Relaxed surfaces of La4Zn2O (I4/mmm)

Miller indices refer to the conventional cell with roughly a = 5.1 Å, c = 14.9 Å. A slab's termination, or an adsorbate's site, needn't be the most stable one. Unless it was free, the lattice is the bulk crystal's, which may come from another functional.

A (001) slab with La2O beyond the crystal's formula (6 La, 2 O and 2 Zn atoms), relaxed in r2SCAN:
10
Lattice="5.0606 0 0 0 5.0606 0 0 0 23.0099" pbc="T T F"
La 2.53 0 7.835
La 0 2.53 7.835
O 0 0 8.002
Zn 2.53 2.53 9.487
La 0 0 10.59
La 2.53 2.53 12.42
Zn 0 0 13.522
O 2.53 2.53 15.008
La 2.53 0 15.175
La 0 2.53 15.175

A (001) slab with La6O beyond the crystal's formula (18 La, 4 O and 6 Zn atoms), relaxed in r2SCAN:
28
Lattice="5.0606 0 0 0 10.1212 0 0 0 32.3287" pbc="T T F"
La 0 0.035 9.813
La 2.53 2.814 10.03
La 2.53 7.311 9.993
Zn 0 5.05 10.567
La 2.53 0.011 12.242
La 0 7.622 12.385
O 2.53 7.553 12.434
La 0 2.518 12.464
O 2.53 2.578 12.506
La 2.53 5.065 12.659
Zn 0 10.103 14.189
Zn 0 5.104 14.339
La 2.53 2.462 15.133
La 2.53 7.689 15.054
La 0 0.068 17.196
La 0 4.963 17.275
Zn 2.53 7.547 17.99
Zn 2.53 2.549 18.14
La 0 7.586 19.669
O 0 10.073 19.823
La 2.53 0.012 19.865
La 2.53 5.029 19.944
O 0 5.099 19.894
La 0 2.519 20.087
Zn 2.53 7.601 21.762
La 0 5.341 22.336
La 0 9.838 22.299
La 2.53 2.496 22.516

A (001) slab (8 La, 2 O and 4 Zn atoms), relaxed in r2SCAN:
14
Lattice="5.0606 0 0 0 5.0606 0 0 0 28.4308" pbc="T T F"
La 0 0 8.088
Zn 2.53 2.53 8.552
O 0 0 10.474
La 2.53 0 10.508
La 0 2.53 10.508
Zn 2.53 2.53 12.317
La 0 0 13.145
La 2.53 2.53 15.286
Zn 0 0 16.114
La 2.53 0 17.923
La 0 2.53 17.923
O 2.53 2.53 17.957
Zn 0 0 19.879
La 2.53 2.53 20.342

A (001) slab with La2Zn2O beyond the crystal's formula (14 La, 4 O and 8 Zn atoms), relaxed in r2SCAN:
26
Lattice="5.0606 0 0 0 10.1212 0 0 0 28.4308" pbc="T T F"
La 0 0.011 8.126
Zn 2.53 2.148 8.615
Zn 2.53 8.001 8.613
La 2.53 5.071 10.194
O 0 0.011 10.549
La 0 7.563 10.549
La 0 2.576 10.56
La 2.53 0.014 10.662
O 0 5.073 10.681
Zn 2.53 2.668 12.286
Zn 2.53 7.477 12.269
La 0 5.071 13.171
La 0 10.109 13.213
La 2.53 7.603 15.218
La 2.53 2.52 15.26
Zn 0 4.923 16.145
Zn 0 0.114 16.161
O 2.53 2.518 17.75
La 0 7.577 17.769
La 2.53 0.028 17.882
La 2.53 5.014 17.871
O 2.53 7.58 17.882
La 0 2.52 18.237
Zn 0 5.443 19.815
Zn 0 9.711 19.818
La 2.53 7.58 20.304

A (001) slab with H added as an adsorbate (1 H, 4 La, 1 O and 2 Zn atoms), relaxed in RPBE with the first 5 atoms held:
8
Lattice="5.1005 0 0 0 5.1005 0 0 0 21.141" pbc="T T F"
La 0 0 6.893
Zn 2.55 2.55 7.285
O 0 0 9.321
La 2.55 0 9.321
La 0 2.55 9.321
Zn 2.55 2.551 11.313
La 0 0 11.786
H 0 2.548 11.76

A (001) slab with H added as an adsorbate (1 H, 4 La, 1 O and 2 Zn atoms), relaxed in RPBE with the first 5 atoms held:
8
Lattice="5.1005 0 0 0 5.1005 0 0 0 21.141" pbc="T T F"
La 0 0 6.893
Zn 2.55 2.55 7.285
O 0 0 9.321
La 2.55 0 9.321
La 0 2.55 9.321
Zn 2.571 2.517 11.534
La 4.927 0.164 11.861
H 3.443 1.687 12.871

A (001) slab with OH added as an adsorbate (1 H, 4 La, 2 O and 2 Zn atoms), relaxed in RPBE with the first 5 atoms held:
9
Lattice="5.1005 0 0 0 5.1005 0 0 0 21.141" pbc="T T F"
La 0 0 6.893
Zn 2.55 2.55 7.285
O 0 0 9.321
La 2.55 0 9.321
La 0 2.55 9.321
Zn 2.55 2.549 11.323
La 5.1 0 12.176
O 5.095 0.011 14.285
H 5.091 0.02 15.252

A (001) slab with OH added as an adsorbate (1 H, 4 La, 2 O and 2 Zn atoms), relaxed in RPBE with the first 5 atoms held:
9
Lattice="5.1005 0 0 0 5.1005 0 0 0 21.141" pbc="T T F"
La 0 0 6.893
Zn 2.55 2.55 7.285
O 0 0 9.321
La 2.55 0 9.321
La 0 2.55 9.321
Zn 2.583 2.55 11.196
La 5.043 0 11.93
O 0.024 2.55 12.681
H 0.914 2.55 13.099

A (001) slab (4 La, 1 O and 2 Zn atoms), relaxed in RPBE with the first 5 atoms held:
7
Lattice="5.1005 0 0 0 5.1005 0 0 0 21.141" pbc="T T F"
La 0 0 6.893
Zn 2.55 2.55 7.285
O 0 0 9.321
La 2.55 0 9.321
La 0 2.55 9.321
Zn 2.55 2.549 11.355
La 5.1 0 11.753

A (001) slab with N added as an adsorbate (4 La, 1 N, 1 O and 2 Zn atoms), relaxed in RPBE with the first 5 atoms held:
8
Lattice="5.1005 0 0 0 5.1005 0 0 0 21.141" pbc="T T F"
La 0 0 6.893
Zn 2.55 2.55 7.285
O 0 0 9.321
La 2.55 0 9.321
La 0 2.55 9.321
N 4.343 1.984 11.514
Zn 2.502 2.751 11.464
La 4.969 5.087 11.985

A (001) slab with N added as an adsorbate (4 La, 1 N, 1 O and 2 Zn atoms), relaxed in RPBE with the first 5 atoms held:
8
Lattice="5.1005 0 0 0 5.1005 0 0 0 21.141" pbc="T T F"
La 0 0 6.893
Zn 2.55 2.55 7.285
O 0 0 9.321
La 2.55 0 9.321
La 0 2.55 9.321
N 1.403 1.403 11.097
Zn 2.763 2.763 11.546
La 0.124 0.124 12.118
